Relaxed structures: R-3m Bi3Se4(0001) on Fm-3m CoSi2(111)

3 cells of Bi3Se4(0001) on 4 of CoSi2(111), with [1-100] along [10-1]; the film is strained by +0.2% and +0.2% in the plane and −0.2% along its normal. The learned potential PET-MAD placed the film on the substrate, for up to three pairs of terminations. DFT then relaxed up to 6 Å on each side of the interface, with the rest of the substrate held and the rest of the film rigid, and the same atoms of each slab alone.

The interface (9 Bi, 16 Co, 12 Se and 32 Si atoms), relaxed in r2SCAN+rVV10:
69
Lattice="7.5065 0 0 -3.7533 6.5009 0 0 0 38.4" pbc="T T F"
Si -0.005 2.168 7.528
Si 3.748 2.168 7.528
Si -1.882 5.418 7.528
Si 1.871 5.418 7.528
Co 1.873 3.248 8.145
Co 5.626 3.248 8.145
Co -0.004 6.499 8.145
Co 3.749 6.499 8.145
Si 1.873 1.083 8.922
Si 5.626 1.083 8.922
Si -0.004 4.333 8.922
Si 3.749 4.333 8.922
Si 3.75 0.002 10.446
Si 7.504 0.002 10.446
Si 1.874 3.252 10.446
Si 5.627 3.252 10.446
Co 1.87 1.084 11.218
Co 5.623 1.084 11.218
Co -0.007 4.334 11.218
Co 3.747 4.334 11.218
Si -0.003 2.168 11.985
Si 3.75 2.168 11.985
Si -1.88 5.418 11.985
Si 1.873 5.418 11.985
Si 1.926 1.051 13.523
Si 5.566 1.124 13.512
Si 3.784 4.314 13.506
Si -0.07 4.361 13.508
Co -0.016 2.17 14.202
Co 1.839 5.434 14.189
Co 3.765 2.185 14.514
Co -1.889 5.392 14.511
Si 7.45 0.023 14.82
Si 1.823 3.279 14.815
Si 0.055 6.461 15.134
Si -1.773 3.189 15.18
Si 2.093 5.262 16.421
Si 0.292 2.003 16.463
Si 4.155 1.972 16.79
Si -1.498 5.153 16.8
Co 2.238 3.074 16.988
Co -3.421 6.253 16.986
Co 0.301 6.328 17.442
Co -1.433 3 17.6
Si 6.099 0.762 17.864
Si 2.092 0.969 17.929
Si 0.524 4.079 18.015
Si 4.002 4.162 17.976
Se 1.124 5.821 19.627
Se 1.427 1.024 20.196
Bi -1.271 2.494 20.265
Se 4.063 4.365 20.344
Bi 2.474 2.874 21.945
Bi 0.002 4.702 21.939
Se -0.079 2.687 24.316
Se 3.724 4.851 24.331
Se 3.725 0.547 24.359
Bi 1.21 0.529 25.856
Bi 4.963 2.696 25.856
Bi 1.21 4.863 25.856
Se 6.211 0.527 27.483
Se 2.458 2.694 27.483
Se -1.295 4.861 27.483
Bi 3.714 0.522 29.463
Bi -0.039 2.689 29.463
Bi 3.714 4.856 29.463
Se 1.208 0.52 30.852
Se 4.961 2.687 30.852
Se 1.208 4.854 30.852

The strained slab of R-3m Bi3Se4(0001) alone (9 Bi and 12 Se atoms), relaxed in r2SCAN+rVV10:
21
Lattice="7.5065 0 0 -3.7533 6.5009 0 0 0 23.04" pbc="T T F"
Se 1.202 0.52 6.558
Se 4.956 2.687 6.558
Se 1.202 4.854 6.558
Bi 6.205 0.517 7.928
Bi 2.451 2.684 7.928
Bi -1.302 4.851 7.928
Se 3.702 0.517 9.901
Se -0.051 2.684 9.901
Se 3.702 4.851 9.901
Bi 1.2 0.516 11.518
Bi 4.953 2.683 11.518
Bi 1.2 4.85 11.518
Se 6.201 0.513 13.145
Se 2.448 2.68 13.145
Se -1.306 4.847 13.145
Bi 3.704 0.508 15.125
Bi -0.049 2.675 15.125
Bi 3.704 4.842 15.125
Se 1.198 0.506 16.514
Se 4.951 2.674 16.514
Se 1.198 4.84 16.514
